Relaxed structures: P-421m BaS3(001) on P21 HfZrO4(001) [ferroelectric hafnia (100)]

1 cell of BaS3(001) on 2 of HfZrO4(001), with [100] along [110]; the film is strained by +4.2% and +3.8% in the plane and −2.3% along its normal. The learned potential PET-MAD placed the film on the substrate, for up to three pairs of terminations. DFT then relaxed up to 6 Å on each side of the interface, with the rest of the substrate held and the rest of the film rigid, and the same atoms of each slab alone.

The interface (10 Ba, 16 Hf, 64 O, 30 S and 16 Zr atoms), relaxed in r2SCAN+rVV10:
136
Lattice="5.0394 5.0603 0 -5.0394 5.0603 0 0 0 56" pbc="T T F"
O -0.033 1.251 7.32
O -0.033 6.311 7.32
O -2.488 3.938 7.495
O 2.551 3.938 7.495
Zr -1.22 2.526 8.278
Zr -1.22 7.587 8.278
Zr -3.819 5.111 8.428
Zr 1.22 5.111 8.428
O -2.753 6.674 9.131
O 2.286 6.674 9.131
O -0.081 3.786 9.401
O -0.081 8.847 9.401
O -0.124 1.265 9.924
O -0.124 6.325 9.924
O -2.727 4.186 10.249
O 2.312 4.186 10.249
Hf 1.201 2.529 10.855
Hf 1.201 7.589 10.855
Hf -1.18 5.081 11.173
Hf 3.86 5.081 11.173
O -2.212 6.807 11.749
O 2.828 6.807 11.749
O 0.189 3.791 12.158
O 0.189 8.852 12.158
O 0.182 1.266 12.475
O 0.182 6.327 12.475
O -2.145 4.362 12.961
O 2.894 4.362 12.961
Zr -1.181 2.51 13.492
Zr -1.181 7.57 13.492
Zr -3.864 5.04 13.822
Zr 1.175 5.04 13.822
O -2.9 6.892 14.353
O 2.14 6.892 14.353
O -0.198 3.784 14.896
O -0.198 8.844 14.896
O -0.207 1.252 15.065
O -0.206 6.313 15.065
O -2.866 4.335 15.591
O 2.173 4.335 15.591
Hf 1.164 2.516 16.113
Hf 1.164 7.576 16.113
Hf -1.168 5.046 16.448
Hf 3.871 5.046 16.448
O -2.177 6.865 16.97
O 2.862 6.865 16.97
O 0.202 3.782 17.496
O 0.202 8.843 17.496
O 0.193 1.254 17.665
O 0.193 6.314 17.665
O -2.144 4.362 18.208
O 2.895 4.362 18.208
Zr -1.18 2.51 18.739
Zr -1.18 7.57 18.739
Zr -3.863 5.04 19.069
Zr 1.176 5.04 19.069
O -2.899 6.892 19.599
O 2.141 6.892 19.599
O -0.196 3.784 20.142
O -0.196 8.844 20.142
O -0.205 1.252 20.312
O -0.205 6.313 20.312
O -2.865 4.335 20.838
O 2.174 4.335 20.838
Hf 1.165 2.516 21.36
Hf 1.165 7.576 21.36
Hf -1.167 5.046 21.695
Hf 3.872 5.046 21.695
O -2.176 6.865 22.217
O 2.863 6.865 22.217
O 0.195 3.784 22.707
O 0.207 8.849 22.716
O 0.163 1.258 22.998
O 0.175 6.312 22.972
O -2.165 4.329 23.423
O 2.882 4.296 23.426
Zr -1.212 2.546 24.044
Zr -1.188 7.574 24.009
Zr -3.847 5.04 24.321
Zr 1.208 5.019 24.285
O 2.214 6.726 24.891
O -2.811 6.766 24.902
O -0.073 3.773 25.299
O -0.12 8.822 25.313
O -0.145 6.292 25.742
O -0.14 1.249 25.753
O -2.647 4.011 25.94
O 2.317 4.112 26.025
Hf 1.237 2.546 26.721
Hf 1.228 7.598 26.69
Hf -1.188 4.975 26.884
Hf 3.847 5.011 26.904
O -2.689 6.18 27.538
O 2.637 6.485 27.588
O -0.206 3.507 27.905
O 0.328 9.114 27.85
S 0.058 6.384 28.922
S 2.664 3.744 29.067
S -1.56 7.144 29.997
Ba 0.55 9.224 30.425
Ba 0.053 3.859 30.624
S 2.657 6.596 31.405
S -0.595 1.448 32.505
S 0.91 6.634 32.52
S 2.599 3.325 32.803
S -2.342 4.853 32.756
S -2.392 6.621 33.898
Ba 0.132 4.048 34.672
Ba 0.131 9.107 34.669
S 2.654 6.577 35.501
S -0.616 1.5 36.611
S 0.885 6.6 36.61
S 2.671 3.291 36.791
S -2.407 4.807 36.791
S -2.382 6.579 37.895
Ba 0.132 4.048 38.74
Ba 0.131 9.107 38.738
S 2.654 6.577 39.57
S -0.616 1.5 40.679
S 0.885 6.6 40.678
S 2.671 3.291 40.86
S -2.407 4.807 40.86
S -2.382 6.579 41.964
Ba 0.132 4.048 42.809
Ba 0.131 9.107 42.807
S 2.653 6.576 43.613
S -0.604 1.521 44.715
S 0.871 6.578 44.714
S 2.65 3.294 45.029
S -2.384 4.805 45.037
S -2.379 6.582 46.121
Ba 0.134 4.056 46.936
Ba 0.136 9.113 46.931
S 2.654 6.58 47.504
S -0.663 1.524 48.669
S 0.936 6.59 48.676

The strained slab of P-421m BaS3(001) alone (10 Ba and 30 S atoms), relaxed in r2SCAN+rVV10:
40
Lattice="5.0394 5.0603 0 -5.0394 5.0603 0 0 0 33.6" pbc="T T F"
S 2.632 3.204 6.895
S -2.408 4.816 6.892
S -2.41 6.539 8.072
Ba 0.11 4.014 8.597
Ba 0.112 9.073 8.598
S 2.631 6.543 9.425
S -0.633 1.483 10.515
S 0.858 6.541 10.517
S 2.631 3.254 10.846
S -2.405 4.768 10.848
S -2.408 6.542 11.959
Ba 0.113 4.011 12.735
Ba 0.112 9.07 12.733
S 2.634 6.54 13.565
S -0.635 1.463 14.674
S 0.866 6.563 14.673
S 2.652 3.254 14.855
S -2.426 4.77 14.855
S -2.402 6.542 15.959
Ba 0.113 4.011 16.804
Ba 0.112 9.07 16.802
S 2.634 6.54 17.634
S -0.635 1.463 18.743
S 0.866 6.563 18.742
S 2.652 3.254 18.924
S -2.426 4.77 18.924
S -2.402 6.542 20.028
Ba 0.113 4.011 20.873
Ba 0.112 9.07 20.87
S 2.634 6.539 21.677
S -0.623 1.484 22.779
S 0.852 6.542 22.777
S 2.63 3.257 23.093
S -2.403 4.768 23.101
S -2.399 6.546 24.185
Ba 0.115 4.019 25
Ba 0.116 9.076 24.994
S 2.635 6.543 25.568
S -0.682 1.487 26.733
S 0.917 6.553 26.74

The interface (10 Ba, 16 Hf, 64 O, 30 S and 16 Zr atoms), relaxed in r2SCAN+rVV10:
136
Lattice="5.0394 5.0603 0 -5.0394 5.0603 0 0 0 56" pbc="T T F"
O 0.007 1.216 7.319
O 0.007 6.276 7.319
O -2.554 3.902 7.508
O 2.485 3.902 7.508
Hf 1.207 2.496 8.248
Hf 1.207 7.556 8.248
Hf -1.23 5.092 8.43
Hf 3.81 5.092 8.43
O -2.33 6.633 9.115
O 2.71 6.633 9.115
O 0.101 3.769 9.356
O 0.101 8.83 9.356
O 0.096 1.246 9.902
O 0.096 6.306 9.902
O -2.263 4.206 10.243
O 2.776 4.206 10.243
Zr -1.208 2.51 10.859
Zr -1.208 7.57 10.859
Zr -3.85 5.065 11.15
Zr 1.189 5.065 11.15
O -2.867 6.83 11.74
O 2.172 6.829 11.74
O -0.178 3.786 12.173
O -0.178 8.846 12.173
O -0.197 1.26 12.477
O -0.196 6.321 12.477
O -2.868 4.335 12.956
O 2.172 4.335 12.956
Hf 1.163 2.516 13.478
Hf 1.163 7.576 13.478
Hf -1.169 5.046 13.813
Hf 3.87 5.046 13.813
O -2.179 6.865 14.335
O 2.861 6.865 14.335
O 0.201 3.782 14.861
O 0.201 8.843 14.861
O 0.192 1.254 15.031
O 0.192 6.314 15.031
O -2.145 4.362 15.573
O 2.894 4.362 15.573
Zr -1.181 2.51 16.104
Zr -1.181 7.57 16.104
Zr -3.864 5.04 16.434
Zr 1.175 5.04 16.434
O -2.9 6.892 16.965
O 2.14 6.892 16.965
O -0.198 3.784 17.508
O -0.198 8.844 17.508
O -0.207 1.252 17.677
O -0.206 6.313 17.677
O -2.866 4.335 18.203
O 2.173 4.335 18.203
Hf 1.164 2.516 18.725
Hf 1.164 7.576 18.725
Hf -1.168 5.046 19.06
Hf 3.871 5.046 19.06
O -2.177 6.865 19.582
O 2.862 6.865 19.582
O 0.202 3.782 20.108
O 0.202 8.843 20.108
O 0.193 1.254 20.277
O 0.193 6.314 20.277
O -2.144 4.362 20.82
O 2.895 4.362 20.82
Zr -1.18 2.51 21.351
Zr -1.18 7.57 21.351
Zr -3.863 5.04 21.681
Zr 1.176 5.04 21.681
O -2.899 6.892 22.211
O 2.141 6.892 22.211
O -0.19 3.788 22.709
O -0.196 8.851 22.717
O -0.184 1.259 23.004
O -0.191 6.314 22.988
O -2.847 4.277 23.422
O 2.197 4.303 23.412
Hf 1.19 2.547 24.015
Hf 1.177 7.586 23.989
Hf -1.201 5.035 24.291
Hf 3.846 5.051 24.321
O -2.268 6.708 24.893
O 2.757 6.741 24.908
O 0.11 3.794 25.272
O 0.15 8.843 25.284
O 0.123 1.272 25.704
O 0.123 6.314 25.711
O 2.705 4.064 25.928
O -2.261 4.154 26.02
Zr -1.219 2.572 26.732
Zr -1.209 7.632 26.693
Zr 1.217 5.017 26.861
Zr -3.818 5.066 26.872
O 2.72 6.203 27.572
O -2.635 6.543 27.612
O -0.285 9.175 27.844
O 0.248 3.551 27.905
S -0.051 6.442 28.935
S -2.624 3.762 29.074
S 1.584 7.174 30.005
Ba -0.502 9.285 30.426
Ba -0.011 3.918 30.631
S -2.627 6.652 31.41
S 0.626 1.506 32.511
S -0.879 6.695 32.523
S -2.572 3.382 32.803
S 2.381 4.91 32.762
S 2.423 6.68 33.902
Ba -0.104 4.108 34.673
Ba -0.102 9.169 34.675
S -2.62 6.638 35.505
S 0.651 1.601 36.614
S -0.85 6.622 36.614
S -2.603 3.352 36.795
S 2.398 4.868 36.795
S 2.422 6.64 37.899
Ba -0.104 4.108 38.742
Ba -0.102 9.169 38.744
S -2.62 6.638 39.574
S 0.651 1.601 40.682
S -0.85 6.622 40.683
S -2.603 3.352 40.864
S 2.398 4.868 40.864
S 2.422 6.64 41.968
Ba -0.104 4.108 42.811
Ba -0.102 9.169 42.813
S -2.62 6.637 43.617
S 0.636 1.579 44.718
S -0.838 6.642 44.719
S -2.624 3.355 45.033
S 2.422 4.866 45.041
S 2.426 6.644 46.125
Ba -0.099 4.114 46.934
Ba -0.1 9.178 46.94
S -2.619 6.641 47.508
S 0.702 1.59 48.68
S -0.897 6.646 48.673
